Relaxed structures: R-3m NaScO2(10-14) on P-3m1 MgCl2(0001)

4 cells of NaScO2(10-14) on 7 of MgCl2(0001), with [1-210] along [1-100]; the film is strained by −0.8% and −2.3% in the plane and +1.1% along its normal. The learned potential PET-MAD placed the film on the substrate, for up to three pairs of terminations. DFT then relaxed up to 6 Å on each side of the interface, with the rest of the substrate held and the rest of the film rigid, and the same atoms of each slab alone.

The interface (56 Cl, 28 Mg, 32 Na, 64 O and 32 Sc atoms), relaxed in r2SCAN+rVV10:
212
Lattice="0 6.261 0 -12.6517 -3.1305 0 0 0 53.76" pbc="T T F"
Cl -10.848 -2.091 7.226
Cl -9.04 1.04 7.226
Cl -5.426 1.04 7.226
Cl -1.811 1.04 7.226
Cl -7.233 4.17 7.226
Cl -3.618 4.17 7.226
Cl -0.004 4.17 7.226
Mg -10.851 -0.005 8.604
Mg -7.236 -0.005 8.604
Mg -3.621 -0.005 8.604
Mg -9.043 3.126 8.604
Mg -5.429 3.126 8.604
Mg -1.814 3.126 8.604
Mg -0.006 6.256 8.604
Cl -9.042 -1.048 9.969
Cl -5.427 -1.048 9.969
Cl -10.849 2.082 9.969
Cl -7.234 2.082 9.969
Cl -3.62 2.082 9.969
Cl -0.005 2.082 9.969
Cl -1.812 5.213 9.969
Cl -10.844 -2.087 13.062
Cl -9.037 1.043 13.062
Cl -5.422 1.043 13.062
Cl -1.807 1.044 13.062
Cl -7.229 4.174 13.062
Cl -3.615 4.174 13.062
Cl 0 4.174 13.062
Mg -10.844 0 14.428
Mg -7.229 0 14.428
Mg -3.615 0 14.428
Mg 0 0 14.428
Mg -9.037 3.13 14.428
Mg -5.422 3.131 14.428
Mg -1.807 3.131 14.428
Cl -9.037 -1.044 15.794
Cl -5.422 -1.044 15.794
Cl -10.844 2.087 15.794
Cl -7.229 2.087 15.794
Cl -3.615 2.087 15.794
Cl 0 2.087 15.794
Cl -1.807 5.217 15.794
Cl -10.844 -2.087 18.907
Cl -9.037 1.043 18.907
Cl -5.422 1.043 18.907
Cl -1.807 1.044 18.907
Cl -7.229 4.174 18.907
Cl -3.615 4.174 18.907
Cl 0 4.174 18.907
Mg -10.844 0 20.273
Mg -7.229 0 20.273
Mg -3.615 0 20.273
Mg 0 0 20.273
Mg -9.037 3.13 20.273
Mg -5.422 3.131 20.273
Mg -1.807 3.131 20.273
Cl -9.037 -1.044 21.639
Cl -5.422 -1.044 21.639
Cl -10.844 2.087 21.639
Cl -7.229 2.087 21.639
Cl -3.615 2.087 21.639
Cl 0 2.087 21.639
Cl -1.807 5.217 21.639
Cl -10.851 -2.122 24.696
Cl -9.046 1.001 24.691
Cl -5.438 1.019 24.701
Cl -1.824 0.997 24.697
Cl -7.236 4.138 24.7
Cl -3.618 4.135 24.696
Cl -0.012 4.151 24.692
Mg -10.856 -0.033 26.058
Mg -7.238 -0.038 26.071
Mg -3.63 -0.037 26.064
Mg -9.049 3.092 26.061
Mg -5.43 3.099 26.083
Mg -1.813 3.091 26.056
Mg -0.009 6.226 26.082
Cl -9.043 -1.087 27.443
Cl -5.419 -1.082 27.421
Cl -10.847 2.045 27.428
Cl -7.261 2.044 27.432
Cl -3.623 2.045 27.439
Cl -0.015 2.049 27.408
Cl -1.817 5.171 27.448
O -12.627 -2.709 30.346
Na -10.84 -1.142 30.343
O -6.302 0.423 30.348
O -6.3 3.558 30.349
O -12.625 0.428 30.355
Na -10.845 1.989 30.374
Na -4.516 1.989 30.356
Na -4.518 5.119 30.356
Sc -7.601 -1.141 30.567
O -9.064 0.427 30.608
O -2.738 0.427 30.606
Sc -7.597 1.99 30.558
Sc -1.27 1.99 30.57
O -9.063 3.553 30.605
O -2.736 3.552 30.605
Sc -1.274 5.12 30.554
O -7.753 -1.141 32.596
O -7.753 1.989 32.596
O -1.425 1.989 32.598
O -1.429 5.12 32.594
Sc -9.201 0.425 32.714
Sc -2.875 0.423 32.713
Sc -9.2 3.554 32.714
Sc -2.875 3.556 32.714
Na -12.319 -2.708 32.753
Na -12.319 0.425 32.753
Na -5.994 0.425 32.752
Na -5.993 3.553 32.752
O -10.582 -1.141 32.887
O -10.583 1.99 32.888
O -4.257 1.989 32.887
O -4.258 5.12 32.886
O -9.246 0.424 34.861
O -2.921 0.424 34.861
O -9.246 3.554 34.861
O -2.92 3.555 34.86
Sc -10.653 -1.14 35.023
Na -7.497 -1.143 35.012
Sc -10.653 1.99 35.024
Na -7.497 1.988 35.011
Sc -4.327 1.99 35.023
Na -1.171 1.988 35.012
Sc -4.328 5.121 35.023
Na -1.171 5.118 35.011
O -12.065 -2.712 35.159
O -12.065 0.418 35.159
O -5.739 0.418 35.159
O -5.739 3.549 35.159
O -10.747 -1.123 37.157
O -10.747 2.007 37.157
O -4.422 2.007 37.157
O -4.422 5.138 37.157
Sc -12.155 -2.7 37.301
Sc -12.155 0.43 37.301
Na -8.993 0.429 37.301
Sc -5.83 0.43 37.301
Na -2.667 0.429 37.301
Na -8.993 3.56 37.301
Sc -5.83 3.561 37.301
Na -2.667 3.56 37.301
O -7.24 -1.147 37.444
O -7.24 1.984 37.444
O -0.914 1.984 37.444
O -0.914 5.114 37.444
O -12.249 -2.689 39.442
O -12.249 0.442 39.442
O -5.923 0.442 39.442
O -5.923 3.572 39.442
Na -10.495 -1.136 39.586
Sc -7.331 -1.135 39.586
Na -10.495 1.995 39.586
Sc -7.331 1.996 39.586
Na -4.169 1.995 39.586
Sc -1.006 1.996 39.586
Na -4.169 5.125 39.586
Sc -1.006 5.126 39.586
O -8.742 0.419 39.729
O -2.416 0.418 39.729
O -8.742 3.549 39.729
O -2.416 3.549 39.729
O -7.425 -1.123 41.727
O -7.425 2.007 41.727
O -1.099 2.007 41.727
O -1.099 5.138 41.727
Na -11.996 -2.701 41.87
Na -11.996 0.429 41.87
Sc -8.833 0.43 41.871
Na -5.67 0.429 41.87
Sc -2.507 0.43 41.871
Sc -8.833 3.561 41.871
Na -5.67 3.56 41.87
Sc -2.507 3.561 41.871
O -10.243 -1.147 42.014
O -10.243 1.984 42.014
O -3.918 1.984 42.014
O -3.918 5.114 42.014
O -8.919 0.425 43.988
O -2.593 0.425 43.988
O -8.919 3.556 43.988
O -2.593 3.556 43.988
Na -7.182 -1.138 44.127
Na -7.182 1.993 44.127
Na -0.856 1.993 44.127
Na -0.856 5.123 44.127
Sc -10.298 -1.141 44.163
Sc -10.298 1.99 44.163
Sc -3.972 1.99 44.163
Sc -3.972 5.12 44.163
O -11.746 -2.705 44.273
O -11.746 0.425 44.273
O -5.42 0.425 44.273
O -5.42 3.556 44.273
Sc -11.915 -2.705 46.306
O -10.446 -1.142 46.267
Sc -11.915 0.425 46.306
Sc -5.589 0.425 46.306
O -10.446 1.989 46.267
O -4.12 1.989 46.267
Sc -5.589 3.556 46.306
O -4.12 5.12 46.267
O -6.878 -1.143 46.52
O -6.878 1.988 46.52
O -0.552 1.988 46.52
O -0.552 5.118 46.52
Na -8.663 0.424 46.559
Na -2.337 0.424 46.559
Na -8.663 3.555 46.559
Na -2.337 3.555 46.559

The strained slab of R-3m NaScO2(10-14) alone (32 Na, 64 O and 32 Sc atoms), relaxed in r2SCAN+rVV10:
128
Lattice="0 6.261 0 -12.6517 -3.1305 0 0 0 30.24" pbc="T T F"
O -12.622 -2.71 7.031
Na -10.84 -1.145 6.999
O -12.622 0.42 7.031
O -6.296 0.42 7.031
Na -10.84 1.986 6.999
Na -4.514 1.986 6.999
O -6.296 3.551 7.031
Na -4.514 5.116 6.999
Sc -7.591 -1.145 7.248
Sc -7.591 1.986 7.248
Sc -1.266 1.986 7.248
Sc -1.266 5.116 7.248
O -9.057 0.42 7.283
O -2.731 0.42 7.283
O -9.057 3.551 7.283
O -2.731 3.551 7.283
O -7.754 -1.145 9.277
O -7.754 1.985 9.277
O -1.428 1.985 9.277
O -1.428 5.116 9.277
Na -12.32 -2.71 9.431
Na -12.32 0.42 9.431
Sc -9.206 0.42 9.389
Na -5.994 0.42 9.431
Sc -2.88 0.42 9.389
Sc -9.206 3.551 9.389
Na -5.994 3.551 9.431
Sc -2.88 3.551 9.389
O -10.585 -1.145 9.564
O -10.585 1.986 9.564
O -4.259 1.986 9.564
O -4.259 5.116 9.564
O -9.254 0.42 11.537
O -2.928 0.42 11.537
O -9.254 3.551 11.537
O -2.928 3.551 11.537
Sc -10.661 -1.144 11.696
Na -7.506 -1.146 11.686
Sc -10.661 1.987 11.696
Na -7.506 1.984 11.686
Sc -4.335 1.987 11.696
Na -1.18 1.984 11.686
Sc -4.335 5.117 11.696
Na -1.18 5.115 11.686
O -12.074 -2.716 11.832
O -12.074 0.414 11.832
O -5.748 0.414 11.832
O -5.748 3.545 11.832
O -10.757 -1.127 13.83
O -10.757 2.003 13.83
O -4.431 2.003 13.83
O -4.431 5.134 13.83
Sc -12.165 -2.704 13.974
Sc -12.165 0.426 13.974
Na -9.003 0.425 13.973
Sc -5.839 0.426 13.974
Na -2.677 0.425 13.973
Na -9.003 3.556 13.973
Sc -5.839 3.557 13.974
Na -2.677 3.556 13.973
O -7.25 -1.151 14.117
O -7.25 1.98 14.117
O -0.924 1.98 14.117
O -0.924 5.11 14.117
O -12.259 -2.692 16.115
O -12.259 0.438 16.115
O -5.933 0.438 16.115
O -5.933 3.568 16.115
Na -10.504 -1.14 16.258
Sc -7.341 -1.139 16.259
Na -10.504 1.991 16.258
Sc -7.341 1.991 16.259
Na -4.178 1.991 16.258
Sc -1.015 1.992 16.259
Na -4.178 5.121 16.258
Sc -1.015 5.122 16.259
O -8.751 0.414 16.402
O -2.426 0.415 16.402
O -8.751 3.545 16.402
O -2.426 3.545 16.402
O -7.434 -1.127 18.399
O -7.434 2.003 18.399
O -1.109 2.003 18.399
O -1.109 5.134 18.399
Na -12.006 -2.705 18.543
Na -12.006 0.425 18.543
Sc -8.842 0.426 18.543
Na -5.68 0.425 18.543
Sc -2.517 0.426 18.543
Sc -8.842 3.557 18.543
Na -5.68 3.556 18.543
Sc -2.517 3.557 18.543
O -10.253 -1.151 18.687
O -10.253 1.98 18.687
O -3.927 1.98 18.687
O -3.927 5.11 18.687
O -8.928 0.421 20.661
O -2.603 0.421 20.661
O -8.928 3.552 20.661
O -2.603 3.552 20.661
Sc -10.307 -1.145 20.836
Na -7.191 -1.142 20.799
Sc -10.307 1.986 20.836
Na -7.191 1.989 20.799
Sc -3.981 1.986 20.836
Na -0.865 1.989 20.799
Sc -3.981 5.116 20.836
Na -0.865 5.119 20.799
O -11.755 -2.709 20.946
O -11.755 0.421 20.946
O -5.429 0.421 20.946
O -5.429 3.552 20.946
O -10.455 -1.146 22.939
O -10.455 1.985 22.939
O -4.129 1.985 22.939
O -4.129 5.115 22.939
Sc -11.924 -2.709 22.978
Sc -11.924 0.421 22.978
Sc -5.598 0.421 22.978
Sc -5.598 3.552 22.978
O -6.887 -1.147 23.192
Na -8.672 0.42 23.232
Na -2.347 0.42 23.232
O -6.887 1.984 23.192
O -0.562 1.984 23.192
Na -8.672 3.551 23.232
Na -2.347 3.551 23.232
O -0.562 5.114 23.192
